Relaxed structures: P-6m2 NbN(10-10) on P-4m2 Ga2AsP(100) [zincblende (110)]

8 cells of NbN(10-10) on 3 of Ga2AsP(100), with [0001] along [001]; the film is strained by −0.5% and −3.2% in the plane and +1.0% along its normal. The learned potential PET-MAD placed the film on the substrate, for up to three pairs of terminations. DFT then relaxed up to 6 Å on each side of the interface, with the rest of the substrate held and the rest of the film rigid, and the same atoms of each slab alone.

The interface (18 As, 36 Ga, 40 N, 40 Nb and 18 P atoms), relaxed in r2SCAN+rVV10:
152
Lattice="0 5.5611 0 -11.7367 0 0 0 0 48" pbc="T T F"
As -7.824 0.17 6.693
As -3.912 0.17 6.693
As 0 0.17 6.693
Ga -9.781 4.547 7.428
Ga -5.869 4.547 7.428
Ga -1.956 4.547 7.428
Ga -11.73 1.435 8.815
Ga -7.818 1.435 8.815
Ga -3.906 1.435 8.815
P -9.775 2.784 8.962
P -5.863 2.784 8.962
P -1.951 2.784 8.962
As -11.733 0.038 10.854
As -7.821 0.038 10.854
As -3.908 0.038 10.854
Ga -9.776 4.15 10.912
Ga -5.864 4.15 10.912
Ga -1.952 4.15 10.912
Ga -7.824 1.439 12.84
Ga -3.912 1.439 12.84
Ga 0 1.439 12.84
P -9.781 2.781 12.84
P -5.868 2.781 12.84
P -1.956 2.781 12.84
As -7.824 0 14.796
As -3.912 0 14.796
As 0 0 14.796
Ga -9.781 4.122 14.796
Ga -5.868 4.122 14.796
Ga -1.956 4.122 14.796
Ga -7.824 1.439 16.752
Ga -3.912 1.439 16.752
Ga 0 1.439 16.752
P -9.781 2.781 16.752
P -5.868 2.781 16.752
P -1.956 2.781 16.752
As -7.824 0 18.708
As -3.912 0 18.708
As 0 0 18.708
Ga -9.781 4.122 18.708
Ga -5.868 4.122 18.708
Ga -1.956 4.122 18.708
Ga -7.824 1.439 20.664
Ga -3.912 1.439 20.664
Ga 0 1.439 20.664
P -9.781 2.781 20.664
P -5.868 2.781 20.664
P -1.956 2.781 20.664
As -7.824 0 22.62
As -3.912 0 22.62
As 0 0 22.62
Ga -9.781 4.122 22.62
Ga -5.868 4.122 22.62
Ga -1.956 4.122 22.62
P -1.959 2.789 24.533
Ga -7.828 1.436 24.573
Ga -3.915 1.447 24.575
Ga -0.003 1.446 24.575
P -9.776 2.765 24.586
P -5.878 2.764 24.586
Ga -1.961 4.171 26.447
Ga -9.8 4.1 26.537
Ga -5.858 4.101 26.536
As -11.696 5.538 26.508
As -7.829 5.482 26.495
As -3.962 5.539 26.508
P -1.963 2.698 28.168
Ga -7.828 1.298 28.414
Ga -3.841 1.435 28.402
Ga -0.085 1.435 28.402
P -9.685 2.783 28.51
P -5.976 2.785 28.509
N -9.333 3.479 30.088
N -6.333 3.479 30.088
N -3.47 0.769 30.227
N -0.46 0.769 30.228
N -9.258 0.706 30.317
N -6.41 0.706 30.314
N -3.477 3.587 30.419
N -0.453 3.587 30.419
Nb -1.965 2.205 30.949
Nb -10.772 2.146 31.05
Nb -4.895 2.146 31.049
Nb -10.771 4.925 31.021
Nb -7.834 4.916 30.982
Nb -4.896 4.925 31.02
Nb -1.965 4.928 30.991
Nb -7.834 2.1 31.058
N -7.833 0.741 32.739
N -10.769 0.755 32.727
N -4.898 0.755 32.727
N -1.965 0.769 32.679
N -10.753 3.539 32.731
N -7.833 3.531 32.695
N -4.915 3.539 32.731
N -1.965 3.55 32.722
Nb -9.301 2.144 33.593
Nb -6.366 2.144 33.593
Nb -3.426 2.15 33.58
Nb -0.504 2.15 33.58
Nb -9.298 4.924 33.585
Nb -6.37 4.924 33.585
Nb -3.428 4.931 33.581
Nb -0.502 4.931 33.581
N -9.3 0.757 35.295
N -6.365 0.757 35.295
N -3.431 0.757 35.295
N -0.497 0.757 35.295
N -9.3 3.537 35.295
N -6.365 3.537 35.295
N -3.431 3.537 35.295
N -0.497 3.537 35.295
Nb -10.77 2.147 36.159
Nb -7.836 2.147 36.159
Nb -4.902 2.147 36.159
Nb -1.967 2.147 36.159
Nb -10.77 4.928 36.159
Nb -7.836 4.928 36.159
Nb -4.902 4.928 36.159
Nb -1.967 4.928 36.159
N -10.771 0.758 37.877
N -7.837 0.758 37.877
N -4.903 0.758 37.877
N -1.968 0.758 37.877
N -10.771 3.538 37.877
N -7.837 3.538 37.877
N -4.903 3.538 37.877
N -1.968 3.538 37.877
Nb -9.304 2.148 38.744
Nb -6.37 2.148 38.744
Nb -3.436 2.148 38.744
Nb -0.501 2.148 38.744
Nb -9.304 4.929 38.744
Nb -6.37 4.929 38.744
Nb -3.436 4.929 38.744
Nb -0.501 4.929 38.744
N -9.303 0.757 40.438
N -6.369 0.757 40.438
N -3.435 0.757 40.438
N -0.5 0.757 40.438
N -9.303 3.538 40.438
N -6.369 3.538 40.438
N -3.435 3.538 40.438
N -0.5 3.538 40.438
Nb -10.77 2.151 41.313
Nb -7.836 2.151 41.313
Nb -4.901 2.151 41.313
Nb -1.967 2.151 41.313
Nb -10.77 4.932 41.313
Nb -7.836 4.932 41.313
Nb -4.901 4.932 41.313
Nb -1.967 4.932 41.313

The strained slab of P-6m2 NbN(10-10) alone (40 N and 40 Nb atoms), relaxed in r2SCAN+rVV10:
80
Lattice="0 5.5611 0 -11.7367 0 0 0 0 24" pbc="T T F"
N -9.302 0.751 6.499
N -6.368 0.751 6.499
N -3.433 0.751 6.499
N -0.499 0.751 6.5
N -9.302 3.532 6.5
N -6.367 3.532 6.5
N -3.433 3.532 6.5
N -0.499 3.532 6.499
Nb -10.768 2.142 7.123
Nb -7.834 2.142 7.123
Nb -4.9 2.142 7.123
Nb -1.966 2.142 7.123
Nb -10.768 4.922 7.123
Nb -7.834 4.922 7.123
Nb -4.9 4.922 7.123
Nb -1.966 4.922 7.123
N -10.768 0.751 8.886
N -7.834 0.751 8.886
N -4.899 0.751 8.885
N -1.965 0.751 8.886
N -10.768 3.532 8.885
N -7.834 3.532 8.885
N -4.9 3.532 8.885
N -1.965 3.532 8.886
Nb -9.301 2.142 9.75
Nb -6.366 2.142 9.75
Nb -3.432 2.142 9.75
Nb -0.498 2.142 9.75
Nb -9.301 4.922 9.75
Nb -6.366 4.922 9.75
Nb -3.432 4.922 9.75
Nb -0.498 4.922 9.75
N -9.299 0.751 11.478
N -6.365 0.751 11.478
N -3.431 0.751 11.478
N -0.496 0.751 11.478
N -9.299 3.532 11.478
N -6.365 3.532 11.478
N -3.431 3.532 11.478
N -0.496 3.532 11.478
Nb -10.769 2.142 12.341
Nb -7.835 2.142 12.341
Nb -4.901 2.142 12.341
Nb -1.967 2.142 12.341
Nb -10.769 4.922 12.341
Nb -7.835 4.922 12.341
Nb -4.901 4.922 12.341
Nb -1.967 4.922 12.341
N -10.771 0.752 14.06
N -7.836 0.752 14.06
N -4.902 0.752 14.06
N -1.968 0.752 14.06
N -10.771 3.532 14.06
N -7.836 3.532 14.06
N -4.902 3.532 14.06
N -1.968 3.532 14.06
Nb -9.303 2.142 14.927
Nb -6.369 2.142 14.927
Nb -3.435 2.142 14.927
Nb -0.501 2.142 14.927
Nb -9.303 4.923 14.927
Nb -6.369 4.923 14.927
Nb -3.435 4.923 14.927
Nb -0.501 4.923 14.927
N -9.303 0.751 16.62
N -6.368 0.751 16.62
N -3.434 0.751 16.62
N -0.5 0.751 16.62
N -9.303 3.532 16.62
N -6.368 3.532 16.62
N -3.434 3.532 16.62
N -0.5 3.532 16.62
Nb -10.769 2.146 17.495
Nb -7.835 2.146 17.495
Nb -4.901 2.146 17.495
Nb -1.967 2.146 17.495
Nb -10.769 4.926 17.495
Nb -7.835 4.926 17.495
Nb -4.901 4.926 17.495
Nb -1.967 4.926 17.495

The interface (18 As, 36 Ga, 40 N, 40 Nb and 18 P atoms), relaxed in r2SCAN+rVV10:
152
Lattice="0 5.5611 0 -11.7367 0 0 0 0 48" pbc="T T F"
P -9.78 2.947 6.685
P -5.868 2.947 6.685
P -1.956 2.947 6.685
Ga -7.826 1.808 7.226
Ga -3.914 1.808 7.226
Ga -0.001 1.808 7.226
Ga -9.775 4.116 8.753
Ga -5.863 4.116 8.753
Ga -1.951 4.116 8.753
As -11.732 5.553 8.796
As -7.82 5.553 8.796
As -3.907 5.553 8.796
Ga -11.735 1.444 10.767
Ga -7.823 1.444 10.767
Ga -3.91 1.444 10.767
P -9.779 2.796 10.753
P -5.867 2.796 10.753
P -1.955 2.796 10.753
As -7.824 0 12.714
As -3.912 0 12.714
As 0 0 12.714
Ga -9.781 4.122 12.714
Ga -5.868 4.122 12.714
Ga -1.956 4.122 12.714
Ga -7.824 1.439 14.67
Ga -3.912 1.439 14.67
Ga 0 1.439 14.67
P -9.781 2.781 14.67
P -5.868 2.781 14.67
P -1.956 2.781 14.67
As -7.824 0 16.626
As -3.912 0 16.626
As 0 0 16.626
Ga -9.781 4.122 16.626
Ga -5.868 4.122 16.626
Ga -1.956 4.122 16.626
Ga -7.824 1.439 18.583
Ga -3.912 1.439 18.583
Ga 0 1.439 18.583
P -9.781 2.781 18.583
P -5.868 2.781 18.583
P -1.956 2.781 18.583
As -7.824 0 20.539
As -3.912 0 20.539
As 0 0 20.539
Ga -9.781 4.122 20.539
Ga -5.868 4.122 20.539
Ga -1.956 4.122 20.539
Ga -7.824 1.439 22.495
Ga -3.912 1.439 22.495
Ga 0 1.439 22.495
P -9.781 2.781 22.495
P -5.868 2.781 22.495
P -1.956 2.781 22.495
Ga -5.87 4.152 24.419
As -7.858 5.531 24.392
As -3.881 5.531 24.392
As -0.002 0.025 24.524
Ga -9.808 4.112 24.467
Ga -1.932 4.112 24.467
P -5.871 2.689 26.245
Ga -7.82 1.435 26.292
Ga -3.922 1.434 26.291
Ga -0.003 1.499 26.504
P -9.778 2.775 26.454
P -1.964 2.776 26.454
Ga -5.872 4.007 28.14
As -7.639 0.006 28.156
As -4.105 0.006 28.156
Ga -9.511 4.187 28.331
Ga -2.233 4.187 28.331
As -0.004 0.017 28.481
N -0.004 0.875 30.244
N -8.901 3.714 30.238
N -5.872 3.707 30.158
N -2.845 3.714 30.238
N -0.004 3.672 30.428
N -8.867 0.982 30.466
N -5.873 1.021 30.455
N -2.878 0.982 30.466
Nb -7.348 5.166 30.936
Nb -4.397 5.166 30.936
Nb -7.352 2.334 31.006
Nb -4.393 2.334 31.006
Nb -10.282 2.326 31.07
Nb -1.464 2.326 31.07
Nb -10.276 5.105 31.09
Nb -1.47 5.105 31.09
N -7.338 0.956 32.748
N -4.407 0.956 32.748
N -7.337 3.738 32.692
N -4.409 3.738 32.692
N -10.283 0.944 32.783
N -1.463 0.944 32.783
N -10.267 3.724 32.782
N -1.478 3.724 32.782
Nb -8.798 2.34 33.622
Nb -5.873 2.345 33.601
Nb -2.947 2.34 33.622
Nb -0.004 2.339 33.64
Nb -8.795 5.121 33.614
Nb -5.873 5.123 33.59
Nb -2.95 5.121 33.614
Nb -0.004 5.117 33.638
N -8.806 0.951 35.334
N -5.872 0.951 35.334
N -2.937 0.951 35.334
N -0.003 0.951 35.334
N -8.806 3.731 35.334
N -5.872 3.731 35.334
N -2.937 3.731 35.334
N -0.003 3.731 35.334
Nb -10.276 2.341 36.198
Nb -7.342 2.341 36.198
Nb -4.408 2.341 36.198
Nb -1.474 2.341 36.198
Nb -10.276 5.122 36.198
Nb -7.342 5.122 36.198
Nb -4.408 5.122 36.198
Nb -1.474 5.122 36.198
N -10.277 0.951 37.916
N -7.343 0.951 37.916
N -4.409 0.951 37.916
N -1.475 0.951 37.916
N -10.277 3.732 37.916
N -7.343 3.732 37.916
N -4.409 3.732 37.916
N -1.475 3.732 37.916
Nb -8.81 2.342 38.783
Nb -5.876 2.342 38.783
Nb -2.942 2.342 38.783
Nb -0.008 2.342 38.783
Nb -8.81 5.122 38.783
Nb -5.876 5.122 38.783
Nb -2.942 5.122 38.783
Nb -0.008 5.122 38.783
N -8.809 0.951 40.477
N -5.875 0.951 40.477
N -2.941 0.951 40.477
N -0.007 0.951 40.477
N -8.809 3.732 40.477
N -5.875 3.732 40.477
N -2.941 3.732 40.477
N -0.007 3.732 40.477
Nb -10.276 2.345 41.352
Nb -7.342 2.345 41.352
Nb -4.408 2.345 41.352
Nb -1.473 2.345 41.352
Nb -10.276 5.126 41.352
Nb -7.342 5.126 41.352
Nb -4.408 5.126 41.352
Nb -1.473 5.126 41.352
